Relaxed surfaces of NbSBr (R3m)

Miller indices refer to the conventional cell with roughly a = 7.3 Å, c = 17.9 Å. A slab's termination, or an adsorbate's site, needn't be the most stable one. Unless it was free, the lattice is the bulk crystal's, which may come from another functional.

A (11-20) slab (8 Br, 8 Nb and 8 S atoms), relaxed in r2SCAN with the first 14 atoms held:
24
Lattice="7.3895 0 0 0.3638 10.3145 0 0 0 22.0288" pbc="T T F"
Br 4.015 3.064 4.47
S 4.015 6.824 5.958
Nb 3.927 4.465 6.507
S 1.961 4.009 7.806
Nb 2.591 6.406 7.898
Nb 5.372 6.511 7.913
Br 1.978 8.972 7.926
S 5.759 4.102 8.002
Br 5.896 9.08 7.998
Nb 3.781 4.117 9.359
S 0.105 1.342 9.747
Br 0.25 6.477 9.743
Br 3.763 1.32 9.786
S 3.982 6.499 9.782
Nb 7.665 9.249 10.125
Br 2.02 3.905 11.533
S 2.248 9.234 11.498
Nb 6.101 1.224 11.621
Nb 1.495 1.328 11.61
Br 5.493 3.798 11.603
S 5.848 9.139 11.686
Nb 0.418 9.591 12.995
S 0.134 1.63 13.565
Br 0.496 8.205 15.041

A (11-20) slab with CO added as an adsorbate (8 Br, 1 C, 8 Nb, 1 O and 8 S atoms), relaxed in r2SCAN with the first 14 atoms held:
26
Lattice="7.3895 0 0 0.3638 10.3145 0 0 0 22.0288" pbc="T T F"
Br 4.015 3.064 4.47
S 4.015 6.824 5.958
Nb 3.927 4.465 6.507
S 1.961 4.009 7.806
Nb 2.591 6.406 7.898
Nb 5.372 6.511 7.913
Br 1.978 8.972 7.926
S 5.759 4.102 8.002
Br 5.896 9.08 7.998
Nb 3.781 4.117 9.359
S 0.105 1.342 9.747
Br 0.25 6.477 9.743
Br 3.763 1.32 9.786
S 3.982 6.499 9.782
Nb 7.71 9.257 10.113
Br 1.996 3.9 11.489
S 2.235 9.139 11.532
Nb 6.096 1.281 11.616
Br 5.494 3.832 11.604
S 5.86 9.196 11.619
Nb 1.531 1.265 11.695
Nb 0.387 9.58 13.006
C 2.969 1.366 13.353
S 7.414 1.616 13.599
O 3.677 1.415 14.24
Br 0.438 8.205 15.055

A (11-20) slab (8 Br, 8 Nb and 8 S atoms), relaxed in HSE06+D4 with the first 14 atoms held:
24
Lattice="7.3895 0 0 0.3638 10.3145 0 0 0 22.0288" pbc="T T F"
Br 4.015 3.064 4.47
S 4.015 6.824 5.958
Nb 3.927 4.465 6.507
S 1.961 4.009 7.806
Nb 2.591 6.406 7.898
Nb 5.372 6.511 7.913
Br 1.978 8.972 7.926
S 5.759 4.102 8.002
Br 5.896 9.08 7.998
Nb 3.781 4.117 9.359
S 0.105 1.342 9.747
Br 0.25 6.477 9.743
Br 3.763 1.32 9.786
S 3.982 6.499 9.782
Nb 7.662 9.256 10.094
S 2.24 9.244 11.449
Br 2.014 3.889 11.49
Nb 6.099 1.208 11.591
Nb 1.492 1.319 11.584
Br 5.491 3.779 11.561
S 5.853 9.14 11.636
Nb 0.415 9.584 12.937
S 0.127 1.61 13.511
Br 0.484 8.19 14.967

A (11-20) slab with CO added as an adsorbate (8 Br, 1 C, 8 Nb, 1 O and 8 S atoms), relaxed in HSE06+D4 with the first 14 atoms held:
26
Lattice="7.3895 0 0 0.3638 10.3145 0 0 0 22.0288" pbc="T T F"
Br 4.015 3.064 4.47
S 4.015 6.824 5.958
Nb 3.927 4.465 6.507
S 1.961 4.009 7.806
Nb 2.591 6.406 7.898
Nb 5.372 6.511 7.913
Br 1.978 8.972 7.926
S 5.759 4.102 8.002
Br 5.896 9.08 7.998
Nb 3.781 4.117 9.359
S 0.105 1.342 9.747
Br 0.25 6.477 9.743
Br 3.763 1.32 9.786
S 3.982 6.499 9.782
Nb 7.71 9.264 10.088
Br 1.995 3.883 11.458
S 2.23 9.154 11.489
Nb 6.1 1.273 11.591
Br 5.49 3.816 11.568
S 5.869 9.205 11.577
Nb 1.515 1.261 11.664
Nb 0.39 9.582 12.954
C 2.96 1.353 13.329
S 7.418 1.607 13.55
O 3.668 1.396 14.206
Br 0.442 8.213 14.996
